Relaxed structures from a DFT study of these cases:
- (cyclopentadienyl)tris(dimethylamido)hafnium adsorbed on a full inhibitor layer of benzotriazole (bound by benzotriazole → C6H5N3*; 1.9 per nm²) on bare Ru(0001)
- the reaction [C6H4N3]H* + HfCp(NMe2)3 → [C6H4N3]Hf(C5H5)(NMe2)2* + HNMe2 (HfCp(NMe2)3 = (cyclopentadienyl)tris(dimethylamido)hafnium) at a full inhibitor layer of benzotriazole (bound by benzotriazole → C6H5N3*; 1.9 per nm²) on bare Ru(0001)
- the reaction HfCp(NMe2)3 → C11H22HfN3* + H* (by C-H scission; HfCp(NMe2)3 = (cyclopentadienyl)tris(dimethylamido)hafnium) at a full inhibitor layer of benzotriazole (bound by benzotriazole → C6H5N3*; 1.9 per nm²) on bare Ru(0001)
- the reaction HfCp(NMe2)3 → Hf(C5H5)(NMe2)2* + NMe2* (HfCp(NMe2)3 = (cyclopentadienyl)tris(dimethylamido)hafnium) at a full inhibitor layer of benzotriazole (bound by benzotriazole → C6H5N3*; 1.9 per nm²) on bare Ru(0001)
- (cyclopentadienyl)tris(dimethylamido)hafnium adsorbed on a full inhibitor layer of benzotriazole (bound by benzotriazole → C6H5N3*; 1.9 per nm²), less one molecule per cell, on bare Ru(0001)
- the reaction HfCp(NMe2)3 → C11H22HfN3* + H* (by C-H scission; HfCp(NMe2)3 = (cyclopentadienyl)tris(dimethylamido)hafnium) at a full inhibitor layer of benzotriazole (bound by benzotriazole → C6H5N3*; 1.9 per nm²), less one molecule per cell, on bare Ru(0001)

They can include metastable forms and reference structures, such as a clean host or a free molecule. Learned potentials proposed many of the starting structures, and made any amorphous part.

A slab (C29H38HfN12Ru100), relaxed in r2SCAN+rVV10 with the first 50 atoms held:
180
Lattice="13.485 0 0 -6.7425 11.6784 0 0 0 27.5" pbc="T T F"
Ru 0 1.557 6
Ru 2.697 1.557 6
Ru 5.394 1.557 6
Ru 8.091 1.557 6
Ru 10.788 1.557 6
Ru -1.349 3.893 6
Ru 1.348 3.893 6
Ru 4.045 3.893 6
Ru 6.742 3.893 6
Ru 9.439 3.893 6
Ru -2.697 6.229 6
Ru 0 6.229 6
Ru 2.697 6.229 6
Ru 5.394 6.229 6
Ru 8.091 6.229 6
Ru -4.046 8.564 6
Ru -1.349 8.564 6
Ru 1.348 8.564 6
Ru 4.045 8.564 6
Ru 6.742 8.564 6
Ru -5.394 10.9 6
Ru -2.697 10.9 6
Ru 0 10.9 6
Ru 2.697 10.9 6
Ru 5.394 10.9 6
Ru 1.348 0.779 8.126
Ru 4.045 0.779 8.126
Ru 6.742 0.779 8.126
Ru 9.439 0.779 8.126
Ru 12.136 0.779 8.126
Ru 0 3.114 8.126
Ru 2.697 3.114 8.126
Ru 5.394 3.114 8.126
Ru 8.091 3.114 8.126
Ru 10.788 3.114 8.126
Ru -1.349 5.45 8.126
Ru 1.348 5.45 8.126
Ru 4.045 5.45 8.126
Ru 6.742 5.45 8.126
Ru 9.439 5.45 8.126
Ru -2.697 7.786 8.126
Ru 0 7.786 8.126
Ru 2.697 7.786 8.126
Ru 5.394 7.786 8.126
Ru 8.091 7.786 8.126
Ru -4.046 10.121 8.126
Ru -1.349 10.121 8.126
Ru 1.348 10.121 8.126
Ru 4.045 10.121 8.126
Ru 6.742 10.121 8.126
Ru 5.407 1.559 10.212
Ru 10.79 1.553 10.24
Ru -1.319 3.899 10.219
Ru 4.056 3.884 10.233
Ru 9.448 3.868 10.242
Ru -2.665 6.231 10.241
Ru 2.7 6.226 10.232
Ru 8.081 6.25 10.205
Ru 1.348 8.538 10.223
Ru 4.08 8.576 10.207
Ru 2.738 10.916 10.223
Ru 0.017 1.571 10.259
Ru 2.703 1.551 10.266
Ru 8.061 1.563 10.308
Ru 1.34 3.885 10.259
Ru 6.744 3.885 10.26
Ru 0.001 6.226 10.279
Ru 5.404 6.257 10.258
Ru -4.039 8.58 10.267
Ru -1.357 8.56 10.251
Ru 6.741 8.56 10.261
Ru -5.382 10.902 10.25
Ru -2.691 10.903 10.277
Ru -0.029 10.94 10.254
Ru 5.401 10.884 10.258
Ru 9.423 5.477 12.247
Ru 1.355 10.134 12.195
Ru 3.988 0.741 12.345
Ru 1.321 0.765 12.302
Ru 9.47 0.759 12.316
Ru 12.182 0.751 12.281
Ru 2.63 3.114 12.323
Ru 10.789 3.056 12.302
Ru 4.065 5.408 12.276
Ru 1.382 5.462 12.292
Ru 6.794 5.497 12.318
Ru 2.676 7.739 12.284
Ru -2.682 7.756 12.336
Ru 8.073 7.832 12.309
Ru -4.065 10.119 12.306
Ru 6.805 10.131 12.297
Ru 0.048 3.075 12.365
Ru 8.141 3.138 12.419
Ru 5.363 3.238 12.408
Ru 0.04 7.817 12.356
Ru 5.401 7.806 12.388
Ru -1.346 10.094 12.4
Ru 6.789 0.726 12.529
Ru -1.336 5.558 12.459
Ru 4.044 10.232 12.46
N 5.292 1.669 13.568
N -1.295 3.926 13.58
N 3.967 8.618 13.601
N 4.492 4.322 13.996
N 3.022 11.231 14.026
N -2.389 6.476 14.072
C 9.95 5.652 14.286
C 8.629 6.241 14.273
N 2.882 8.213 14.339
C 1.766 9.084 14.331
C 1.803 10.521 14.258
N 4.336 1.315 14.449
N 11.178 3.431 14.364
C 10.021 4.203 14.374
C 0.567 11.323 14.433
C 3.345 3.655 14.496
C 7.414 5.476 14.469
H 8.591 7.325 14.462
C 0.484 8.372 14.467
C 8.806 3.426 14.587
C 7.552 4.051 14.632
C -0.708 9.172 14.594
C -0.682 10.576 14.566
H 5.051 4.753 14.726
C 3.333 2.242 14.761
H 2.353 5.529 14.835
H 3.565 11.493 14.849
H -1.842 6.677 14.908
H -1.619 8.702 14.941
H 8.944 2.419 14.963
H 6.712 3.475 14.995
C 2.27 4.453 14.992
H 6.593 5.991 14.963
H 0.534 7.427 15.004
H -1.538 11.114 14.955
H 6.693 11.642 14.976
H 7.42 0.513 15.087
H -5.102 9.955 15.272
H 6.215 9.032 15.408
C 2.243 1.721 15.501
H 2.253 0.66 15.721
C 1.238 3.905 15.723
C 5.973 11.232 15.672
C 5.724 9.856 15.908
H -3.484 10.317 15.882
C 1.236 2.529 15.98
H -4.129 8.681 16.031
H 0.433 4.534 16.084
C -4.406 9.748 16.087
C 11.842 0.304 16.497
H 11.779 1.382 16.534
H 0.447 2.084 16.574
C 4.71 9.753 16.882
H 4.298 8.836 17.277
C 4.33 11.067 17.259
N -4.962 10.074 17.379
H 3.58 11.318 17.995
Hf 6.715 10.767 18.051
H -3.067 10.331 18.294
H -3.716 8.684 18.385
C -3.993 9.75 18.418
H 6.576 7.856 18.494
H 1.815 2.391 18.744
H -0.598 2.793 18.785
H 2.43 0.74 18.874
N 0.331 0.894 18.936
C 1.652 1.417 19.23
H 11.796 1.446 19.163
C -0.686 1.842 19.335
H -4.394 9.958 19.413
C 6.313 8.146 19.517
H 5.304 7.755 19.726
N 6.392 9.582 19.683
H 7.01 7.625 20.192
H 1.79 1.564 20.312
H -0.609 2.084 20.406
C 6.095 9.975 21.041
H 6.179 11.057 21.151
H 5.078 9.678 21.345
H 6.79 9.507 21.756

A slab (C29H38HfN12Ru100), relaxed in r2SCAN+rVV10 with the first 50 atoms held:
180
Lattice="13.485 0 0 -6.7425 11.6784 0 0 0 27.5" pbc="T T F"
Ru 0 1.557 6
Ru 2.697 1.557 6
Ru 5.394 1.557 6
Ru 8.091 1.557 6
Ru 10.788 1.557 6
Ru -1.349 3.893 6
Ru 1.348 3.893 6
Ru 4.045 3.893 6
Ru 6.742 3.893 6
Ru 9.439 3.893 6
Ru -2.697 6.229 6
Ru 0 6.229 6
Ru 2.697 6.229 6
Ru 5.394 6.229 6
Ru 8.091 6.229 6
Ru -4.046 8.564 6
Ru -1.349 8.564 6
Ru 1.348 8.564 6
Ru 4.045 8.564 6
Ru 6.742 8.564 6
Ru -5.394 10.9 6
Ru -2.697 10.9 6
Ru 0 10.9 6
Ru 2.697 10.9 6
Ru 5.394 10.9 6
Ru 1.348 0.779 8.126
Ru 4.045 0.779 8.126
Ru 6.742 0.779 8.126
Ru 9.439 0.779 8.126
Ru 12.136 0.779 8.126
Ru 0 3.114 8.126
Ru 2.697 3.114 8.126
Ru 5.394 3.114 8.126
Ru 8.091 3.114 8.126
Ru 10.788 3.114 8.126
Ru -1.349 5.45 8.126
Ru 1.348 5.45 8.126
Ru 4.045 5.45 8.126
Ru 6.742 5.45 8.126
Ru 9.439 5.45 8.126
Ru -2.697 7.786 8.126
Ru 0 7.786 8.126
Ru 2.697 7.786 8.126
Ru 5.394 7.786 8.126
Ru 8.091 7.786 8.126
Ru -4.046 10.121 8.126
Ru -1.349 10.121 8.126
Ru 1.348 10.121 8.126
Ru 4.045 10.121 8.126
Ru 6.742 10.121 8.126
Ru 5.407 1.559 10.211
Ru 10.79 1.553 10.24
Ru -1.319 3.899 10.219
Ru 4.056 3.884 10.233
Ru 9.448 3.867 10.242
Ru -2.665 6.23 10.241
Ru 2.7 6.226 10.232
Ru 8.081 6.251 10.205
Ru 1.348 8.538 10.224
Ru -1.358 8.56 10.25
Ru 4.08 8.576 10.207
Ru -5.382 10.902 10.25
Ru 2.738 10.916 10.223
Ru 0.018 1.571 10.259
Ru 2.702 1.551 10.267
Ru 8.061 1.563 10.308
Ru 1.341 3.884 10.26
Ru 6.744 3.885 10.259
Ru 0.001 6.225 10.278
Ru 5.404 6.257 10.257
Ru -4.039 8.58 10.268
Ru 6.741 8.56 10.262
Ru -2.691 10.903 10.276
Ru -0.03 10.94 10.253
Ru 5.401 10.883 10.259
Ru 9.423 5.477 12.245
Ru 1.354 10.135 12.194
Ru 3.988 0.741 12.346
Ru 1.32 0.764 12.303
Ru 9.469 0.758 12.315
Ru 12.182 0.751 12.28
Ru 2.63 3.114 12.324
Ru 10.789 3.055 12.303
Ru 4.064 5.408 12.276
Ru 1.382 5.462 12.291
Ru 6.794 5.497 12.315
Ru 2.677 7.739 12.284
Ru -2.681 7.755 12.338
Ru 8.073 7.832 12.309
Ru -4.064 10.119 12.306
Ru 6.805 10.131 12.297
Ru 0.048 3.074 12.366
Ru 8.141 3.138 12.42
Ru 5.364 3.238 12.407
Ru 0.04 7.816 12.354
Ru 5.401 7.806 12.389
Ru -1.347 10.093 12.398
Ru 6.79 0.725 12.525
Ru -1.335 5.557 12.458
Ru 4.043 10.231 12.46
N 5.295 1.667 13.565
N -1.294 3.926 13.581
N 3.967 8.618 13.602
N 4.493 4.32 13.995
N 3.016 11.23 14.024
N -2.39 6.474 14.072
C 9.95 5.648 14.285
C 8.629 6.237 14.274
N 2.881 8.211 14.339
C 1.765 9.082 14.332
C 1.799 10.517 14.258
N 11.181 3.43 14.365
C 10.023 4.201 14.375
C 0.561 11.317 14.428
N 4.345 1.313 14.45
C 3.349 3.649 14.499
C 7.415 5.47 14.468
H 8.589 7.32 14.463
C 0.484 8.368 14.468
C 8.809 3.422 14.587
C 7.554 4.045 14.632
C -0.709 9.165 14.597
C -0.687 10.568 14.563
H 5.052 4.75 14.725
C 3.342 2.237 14.768
H 2.35 5.521 14.833
H 3.557 11.497 14.847
H -1.843 6.673 14.907
H -1.619 8.695 14.944
H -1.544 11.105 14.95
H 8.948 2.415 14.961
H 6.715 3.468 14.994
C 2.273 4.444 14.995
H 6.591 5.984 14.958
H 0.535 7.419 14.997
H 6.685 11.588 14.962
H 7.413 0.51 15.079
H -5.154 9.962 15.334
C 2.259 1.715 15.515
H 6.124 9.015 15.51
H 2.273 0.654 15.738
C 1.246 3.895 15.734
C 5.945 11.231 15.668
C 1.253 2.521 15.999
C 5.653 9.876 15.964
H -3.533 10.269 15.964
H 0.44 4.522 16.097
H -4.236 8.657 16.109
C -4.477 9.733 16.159
C 11.83 0.367 16.447
H 11.8 1.446 16.429
H 0.471 2.075 16.599
C 4.627 9.849 16.932
C 4.284 11.191 17.243
H 4.183 8.966 17.366
N -5.037 10.081 17.446
H 3.535 11.501 17.959
Hf 6.641 10.833 18.073
H -3.146 10.289 18.385
H -3.833 8.656 18.451
C -4.087 9.727 18.492
H -0.514 2.951 18.624
H 6.526 7.95 18.595
H 1.852 2.338 18.787
N 0.227 0.987 18.917
H 11.736 1.716 18.947
H 2.303 0.655 19.076
C -0.734 2.032 19.194
C 1.558 1.416 19.311
H -4.494 9.933 19.484
C 6.22 8.263 19.6
N 6.294 9.702 19.737
H 5.203 7.878 19.775
H -0.724 2.31 20.258
H 6.886 7.757 20.315
H 1.607 1.622 20.391
C 5.927 10.129 21.068
H 6.016 11.212 21.157
H 4.892 9.847 21.322
H 6.577 9.669 21.828

A slab (C29H38HfN12Ru100), relaxed in r2SCAN+rVV10 with the first 50 atoms held:
180
Lattice="13.485 0 0 -6.7425 11.6784 0 0 0 27.5" pbc="T T F"
Ru 0 1.557 6
Ru 2.697 1.557 6
Ru 5.394 1.557 6
Ru 8.091 1.557 6
Ru 10.788 1.557 6
Ru -1.349 3.893 6
Ru 1.348 3.893 6
Ru 4.045 3.893 6
Ru 6.742 3.893 6
Ru 9.439 3.893 6
Ru -2.697 6.229 6
Ru 0 6.229 6
Ru 2.697 6.229 6
Ru 5.394 6.229 6
Ru 8.091 6.229 6
Ru -4.046 8.564 6
Ru -1.349 8.564 6
Ru 1.348 8.564 6
Ru 4.045 8.564 6
Ru 6.742 8.564 6
Ru -5.394 10.9 6
Ru -2.697 10.9 6
Ru 0 10.9 6
Ru 2.697 10.9 6
Ru 5.394 10.9 6
Ru 1.348 0.779 8.126
Ru 4.045 0.779 8.126
Ru 6.742 0.779 8.126
Ru 9.439 0.779 8.126
Ru 12.136 0.779 8.126
Ru 0 3.114 8.126
Ru 2.697 3.114 8.126
Ru 5.394 3.114 8.126
Ru 8.091 3.114 8.126
Ru 10.788 3.114 8.126
Ru -1.349 5.45 8.126
Ru 1.348 5.45 8.126
Ru 4.045 5.45 8.126
Ru 6.742 5.45 8.126
Ru 9.439 5.45 8.126
Ru -2.697 7.786 8.126
Ru 0 7.786 8.126
Ru 2.697 7.786 8.126
Ru 5.394 7.786 8.126
Ru 8.091 7.786 8.126
Ru -4.046 10.121 8.126
Ru -1.349 10.121 8.126
Ru 1.348 10.121 8.126
Ru 4.045 10.121 8.126
Ru 6.742 10.121 8.126
Ru 0.02 1.579 10.247
Ru 5.401 1.558 10.216
Ru 10.782 1.563 10.244
Ru -1.314 3.9 10.219
Ru 4.053 3.885 10.234
Ru 9.449 3.875 10.243
Ru -2.664 6.228 10.239
Ru 2.699 6.23 10.225
Ru 8.085 6.247 10.2
Ru 5.404 6.258 10.247
Ru 1.344 8.542 10.219
Ru -1.355 8.563 10.248
Ru 4.078 8.58 10.199
Ru 6.74 8.561 10.234
Ru 2.736 10.92 10.225
Ru 2.705 1.564 10.286
Ru 8.055 1.564 10.315
Ru 1.348 3.888 10.254
Ru 6.747 3.883 10.255
Ru 0.002 6.228 10.276
Ru -4.035 8.575 10.264
Ru -5.396 10.889 10.254
Ru -2.687 10.919 10.292
Ru -0.035 10.943 10.257
Ru 5.403 10.871 10.261
Ru 12.14 0.777 12.245
Ru 1.35 10.141 12.199
Ru 1.329 0.759 12.317
Ru 9.463 0.766 12.313
Ru 2.631 3.141 12.34
Ru 10.797 3.07 12.306
Ru 4.084 5.43 12.256
Ru 1.386 5.47 12.29
Ru 6.801 5.488 12.302
Ru 9.419 5.487 12.251
Ru -2.679 7.738 12.326
Ru 2.671 7.745 12.28
Ru 0.035 7.823 12.349
Ru 8.088 7.807 12.295
Ru -4.023 10.1 12.312
Ru 3.992 0.767 12.362
Ru 0.053 3.097 12.352
Ru 8.143 3.137 12.432
Ru 5.365 3.244 12.401
Ru 5.379 7.81 12.401
Ru -1.343 10.099 12.406
Ru 6.803 10.206 12.411
Ru 6.778 0.738 12.544
Ru -1.326 5.55 12.459
Ru 4.018 10.236 12.455
H 6.767 8.603 13.352
N 5.267 1.697 13.591
N -1.247 3.925 13.596
N 3.913 8.626 13.592
N 4.563 4.383 13.972
N 3.016 11.236 14.04
N -2.376 6.454 14.078
H 0.999 0.622 14.155
H -4.435 9.445 14.244
C 9.979 5.605 14.293
C 8.655 6.173 14.309
N 2.83 8.224 14.339
C 1.723 9.105 14.332
C 1.782 10.539 14.263
C -6.378 11.312 14.272
N 11.237 3.403 14.368
C 10.068 4.155 14.375
C 7.448 5.382 14.445
C 0.555 11.359 14.442
N 4.333 1.405 14.517
C 3.408 3.771 14.505
H 8.593 7.243 14.53
C 0.437 8.4 14.458
H 12.872 0.045 14.582
C 8.867 3.357 14.582
C 7.6 3.953 14.601
C -0.748 9.215 14.589
C -0.701 10.619 14.571
H 5.143 4.813 14.685
H 2.478 5.695 14.742
H 9.019 2.348 14.945
C 3.383 2.379 14.857
H -1.814 6.643 14.907
H -1.662 8.746 14.932
H 3.574 11.445 14.867
H 6.764 3.373 14.967
C 2.368 4.633 14.966
H 6.628 5.865 14.967
H 0.48 7.457 14.999
H -3.764 10.958 14.963
H -1.547 11.167 14.966
H 7.416 0.535 15.114
C -4.475 10.138 15.141
H 6 7.556 15.338
N -5.818 10.59 15.363
C 2.331 1.959 15.702
H 5.174 9.052 15.662
C 1.342 4.167 15.757
H 2.31 0.923 16.013
H -4.108 9.527 15.972
C 1.345 2.822 16.132
H 0.552 4.832 16.084
C 5.484 8.108 16.131
H 10.65 1.276 16.386
H 4.556 7.576 16.384
H 12.381 1.394 16.564
H 0.551 2.45 16.765
H 2.761 10.874 16.872
C 11.491 0.954 17.019
N 4.847 11.186 17.076
Hf 6.703 10.318 17.224
H 7.225 6.441 17.335
N 6.319 8.345 17.297
C 3.6 10.6 17.53
H 3.664 9.511 17.551
H -3.766 11.259 17.779
H 11.34 1.41 18.011
C 6.651 7.123 17.982
H 5.746 6.584 18.294
H 1.078 1.348 18.443
C -4.644 11.05 18.372
H 3.335 10.945 18.541
C 1.088 0.304 18.715
H 7.249 7.323 18.87
H -4.425 8.89 18.851
C -4.986 9.808 18.945
C 6.873 11.317 19.518
C 7.278 9.972 19.649
H 12.719 0.077 19.929
H 6.741 9.2 20.18

A slab (C29H38HfN12Ru100), relaxed in r2SCAN+rVV10 with the first 50 atoms held:
180
Lattice="13.485 0 0 -6.7425 11.6784 0 0 0 27.5" pbc="T T F"
Ru 0 1.557 6
Ru 2.697 1.557 6
Ru 5.394 1.557 6
Ru 8.091 1.557 6
Ru 10.788 1.557 6
Ru -1.349 3.893 6
Ru 1.348 3.893 6
Ru 4.045 3.893 6
Ru 6.742 3.893 6
Ru 9.439 3.893 6
Ru -2.697 6.229 6
Ru 0 6.229 6
Ru 2.697 6.229 6
Ru 5.394 6.229 6
Ru 8.091 6.229 6
Ru -4.046 8.564 6
Ru -1.349 8.564 6
Ru 1.348 8.564 6
Ru 4.045 8.564 6
Ru 6.742 8.564 6
Ru -5.394 10.9 6
Ru -2.697 10.9 6
Ru 0 10.9 6
Ru 2.697 10.9 6
Ru 5.394 10.9 6
Ru 1.348 0.779 8.126
Ru 4.045 0.779 8.126
Ru 6.742 0.779 8.126
Ru 9.439 0.779 8.126
Ru 12.136 0.779 8.126
Ru 0 3.114 8.126
Ru 2.697 3.114 8.126
Ru 5.394 3.114 8.126
Ru 8.091 3.114 8.126
Ru 10.788 3.114 8.126
Ru -1.349 5.45 8.126
Ru 1.348 5.45 8.126
Ru 4.045 5.45 8.126
Ru 6.742 5.45 8.126
Ru 9.439 5.45 8.126
Ru -2.697 7.786 8.126
Ru 0 7.786 8.126
Ru 2.697 7.786 8.126
Ru 5.394 7.786 8.126
Ru 8.091 7.786 8.126
Ru -4.046 10.121 8.126
Ru -1.349 10.121 8.126
Ru 1.348 10.121 8.126
Ru 4.045 10.121 8.126
Ru 6.742 10.121 8.126
Ru 0.019 1.58 10.248
Ru 5.403 1.558 10.215
Ru 10.786 1.56 10.248
Ru -1.313 3.901 10.218
Ru 4.053 3.886 10.236
Ru 9.45 3.875 10.24
Ru -2.663 6.229 10.238
Ru 2.7 6.23 10.228
Ru 8.085 6.248 10.199
Ru 1.345 8.539 10.223
Ru 4.081 8.579 10.202
Ru 6.741 8.556 10.237
Ru 2.736 10.918 10.223
Ru 2.706 1.565 10.286
Ru 8.06 1.563 10.308
Ru 1.349 3.888 10.255
Ru 6.744 3.884 10.254
Ru 0 6.229 10.276
Ru 5.401 6.257 10.25
Ru -4.037 8.579 10.262
Ru -1.355 8.561 10.251
Ru -5.393 10.888 10.251
Ru -2.691 10.914 10.286
Ru -0.035 10.941 10.252
Ru 5.403 10.87 10.264
Ru 9.419 5.487 12.243
Ru 1.348 10.139 12.195
Ru 1.34 0.76 12.31
Ru 9.461 0.763 12.311
Ru 12.148 0.767 12.261
Ru 0.054 3.104 12.35
Ru 2.629 3.14 12.339
Ru 10.794 3.07 12.301
Ru 4.075 5.424 12.27
Ru 1.385 5.471 12.287
Ru 6.8 5.489 12.301
Ru -2.688 7.748 12.337
Ru 2.678 7.745 12.291
Ru 8.095 7.822 12.303
Ru -4.015 10.101 12.301
Ru 3.993 0.758 12.359
Ru 8.141 3.139 12.417
Ru 5.365 3.245 12.401
Ru 0.038 7.82 12.354
Ru 5.378 7.808 12.405
Ru -1.355 10.095 12.407
Ru 6.799 10.209 12.412
Ru 6.784 0.733 12.522
Ru -1.327 5.551 12.458
Ru 4.013 10.232 12.456
H 6.757 8.607 13.353
N 5.296 1.683 13.572
N -1.254 3.925 13.593
N 3.928 8.632 13.609
N 4.537 4.358 13.984
N 3.008 11.241 14.036
N -2.381 6.448 14.075
H 0.944 0.586 14.159
C 6.883 11.411 14.225
C 9.973 5.6 14.287
C 8.651 6.173 14.302
C 1.736 9.099 14.338
C 1.782 10.533 14.256
H 12.687 0.322 14.39
N 11.226 3.4 14.359
C 10.058 4.152 14.368
C 7.44 5.394 14.446
N 2.851 8.228 14.355
C 0.543 11.336 14.421
N 4.385 1.365 14.505
C 3.406 3.708 14.535
H 8.605 7.242 14.519
C 0.458 8.383 14.468
C 8.85 3.362 14.568
C 7.587 3.966 14.599
C -0.734 9.182 14.597
C -0.706 10.585 14.563
H 5.122 4.788 14.695
H 2.406 5.589 14.807
H -5.037 9.181 14.768
C 3.427 2.313 14.87
H 8.991 2.345 14.912
H 6.615 5.889 14.944
H -1.821 6.636 14.904
H -1.645 8.708 14.939
H 3.561 11.472 14.87
H 6.749 3.384 14.96
C 2.345 4.522 15.027
H 0.511 7.435 14.999
H -4.227 10.717 15.037
H -1.558 11.126 14.954
H 7.391 0.527 15.076
C -5.023 10.059 15.43
N 7.173 10.722 15.448
H 6.384 8.076 15.497
C 2.402 1.839 15.715
H 4.896 7.162 15.723
C 1.346 4.007 15.826
H 2.433 0.796 15.994
C 1.395 2.655 16.18
H 0.539 4.642 16.17
C 5.711 7.674 16.257
H -4.732 9.733 16.432
H 10.289 1.982 16.509
H 8.924 0.12 16.72
H 12.019 1.905 16.732
H 0.634 2.232 16.822
N 11.027 0.048 16.903
H 6.256 6.924 16.854
H 2.853 10.182 16.978
C 11.076 1.489 17.089
N 5.191 8.731 17.096
Hf 5.984 10.594 17.16
C 2.96 11.232 17.251
H 3.394 7.743 17.56
H 2.055 0.254 18.057
H 10.935 1.774 18.145
C 4.262 8.191 18.066
H 2.748 11.342 18.327
C -5.546 11.507 18.555
H 4.727 7.402 18.679
H 3.89 8.966 18.74
H -5.011 9.349 18.747
H -0.124 1.595 18.857
C -5.715 10.151 18.917
C 0.048 0.536 18.973
C 6.52 10.024 19.57
C 5.912 11.297 19.601
H 6.104 9.109 19.962
H 4.943 11.533 20.017

A slab (C29H38HfN12Ru100), relaxed in r2SCAN+rVV10 with the first 50 atoms held:
180
Lattice="13.485 0 0 -6.7425 11.6784 0 0 0 27.5" pbc="T T F"
Ru 0 1.557 6
Ru 2.697 1.557 6
Ru 5.394 1.557 6
Ru 8.091 1.557 6
Ru 10.788 1.557 6
Ru -1.349 3.893 6
Ru 1.348 3.893 6
Ru 4.045 3.893 6
Ru 6.742 3.893 6
Ru 9.439 3.893 6
Ru -2.697 6.229 6
Ru 0 6.229 6
Ru 2.697 6.229 6
Ru 5.394 6.229 6
Ru 8.091 6.229 6
Ru -4.046 8.564 6
Ru -1.349 8.564 6
Ru 1.348 8.564 6
Ru 4.045 8.564 6
Ru 6.742 8.564 6
Ru -5.394 10.9 6
Ru -2.697 10.9 6
Ru 0 10.9 6
Ru 2.697 10.9 6
Ru 5.394 10.9 6
Ru 1.348 0.779 8.126
Ru 4.045 0.779 8.126
Ru 6.742 0.779 8.126
Ru 9.439 0.779 8.126
Ru 12.136 0.779 8.126
Ru 0 3.114 8.126
Ru 2.697 3.114 8.126
Ru 5.394 3.114 8.126
Ru 8.091 3.114 8.126
Ru 10.788 3.114 8.126
Ru -1.349 5.45 8.126
Ru 1.348 5.45 8.126
Ru 4.045 5.45 8.126
Ru 6.742 5.45 8.126
Ru 9.439 5.45 8.126
Ru -2.697 7.786 8.126
Ru 0 7.786 8.126
Ru 2.697 7.786 8.126
Ru 5.394 7.786 8.126
Ru 8.091 7.786 8.126
Ru -4.046 10.121 8.126
Ru -1.349 10.121 8.126
Ru 1.348 10.121 8.126
Ru 4.045 10.121 8.126
Ru 6.742 10.121 8.126
Ru 5.401 1.549 10.223
Ru -1.321 3.902 10.214
Ru 1.354 3.881 10.241
Ru 4.054 3.886 10.239
Ru 9.447 3.869 10.246
Ru -2.668 6.228 10.239
Ru 2.7 6.225 10.218
Ru 8.083 6.246 10.207
Ru 1.349 8.541 10.221
Ru -1.358 8.563 10.249
Ru 4.08 8.575 10.211
Ru -5.364 10.91 10.242
Ru -0.028 10.934 10.247
Ru 2.738 10.919 10.224
Ru 10.796 1.548 10.251
Ru 0.016 1.565 10.26
Ru 2.716 1.557 10.28
Ru 8.062 1.565 10.313
Ru 6.737 3.878 10.265
Ru -0.003 6.232 10.263
Ru 5.395 6.248 10.26
Ru 6.743 8.539 10.263
Ru -4.043 8.577 10.258
Ru -2.685 10.914 10.27
Ru 5.393 10.897 10.25
Ru 1.359 10.139 12.197
Ru 6.806 10.083 12.244
Ru 9.473 0.768 12.317
Ru 12.23 0.758 12.344
Ru 0.052 3.139 12.339
Ru 2.617 3.127 12.291
Ru 10.791 3.06 12.307
Ru 4.023 5.373 12.302
Ru 1.391 5.456 12.269
Ru 6.789 5.492 12.31
Ru 9.426 5.473 12.256
Ru 2.679 7.733 12.277
Ru -2.688 7.769 12.331
Ru 0.044 7.817 12.345
Ru 8.091 7.814 12.314
Ru -4.023 10.13 12.3
Ru 1.331 0.743 12.382
Ru 3.989 0.74 12.366
Ru 8.141 3.139 12.421
Ru 5.346 3.195 12.439
Ru 5.398 7.785 12.385
Ru -1.349 10.104 12.403
Ru 6.773 0.746 12.531
Ru -1.333 5.569 12.454
Ru 4.034 10.24 12.452
N -1.315 3.948 13.571
N 3.971 8.634 13.593
N 5.328 1.659 13.666
N 4.565 4.35 14.017
N 3.009 11.236 14.032
N 0.004 0.578 14.128
N -2.375 6.491 14.069
H 6.599 10.081 14.243
C 9.961 5.673 14.29
C 8.645 6.276 14.266
N 2.874 8.225 14.325
C 1.754 9.091 14.319
C 1.785 10.527 14.264
N 11.168 3.45 14.37
C 10.015 4.227 14.378
C 0.543 11.327 14.43
H 5.237 4.93 14.506
C 7.424 5.518 14.473
H 8.62 7.361 14.46
C 0.479 8.367 14.456
C 8.793 3.458 14.586
C 7.547 4.095 14.644
C -0.716 9.16 14.586
C -0.7 10.563 14.56
H 0.346 2.599 14.688
C 6.736 11.019 14.823
N 4.981 1.553 14.922
H -1.813 6.674 14.897
H -1.627 8.682 14.918
H 3.527 11.531 14.858
H 8.909 2.446 14.955
H 6.707 3.525 15.02
C 3.736 3.718 14.979
H 6.622 6.043 14.988
H 0.536 7.413 14.978
H -1.551 11.096 14.963
H 7.373 0.518 15.088
C 0.216 1.616 15.139
H 2.523 5.451 15.213
C 4.087 2.427 15.482
H -5.895 10.883 15.501
H 5.737 10.997 15.457
C 2.762 4.478 15.638
H 1.121 1.395 15.715
H 4.705 7.428 15.662
H -0.649 1.666 15.814
H 10.579 1.464 16.231
H 6.083 8.332 16.289
C 5.152 7.814 16.584
C 3.5 2.026 16.702
H 2.563 7.596 16.676
C 2.17 4.036 16.81
H 2.104 11.21 17.002
H 3.809 1.067 17.105
C 10.6 0.901 17.156
H 5.441 6.978 17.235
H 1.422 4.645 17.305
N 4.222 8.727 17.256
C 2.575 2.814 17.358
Hf 5.184 10.452 17.39
C 2.974 8.068 17.574
C 2.936 11.592 17.58
H -4.613 10.887 17.802
H 0.815 0.37 17.878
H 2.248 8.785 17.953
C 11.55 1.086 18.197
H 12.379 1.778 18.176
N 6.982 10.043 18.218
H 2.154 2.475 18.299
H 3.128 7.286 18.329
H 8.382 8.465 18.267
C -5.545 11.129 18.331
H 6.745 8.037 18.794
C 7.497 8.825 18.808
C 3.333 11.148 18.864
C 11.229 0.203 19.251
H -5.292 11.344 19.379
H 2.843 10.391 19.456
H 7.795 8.99 19.852
H 11.765 0.1 20.183
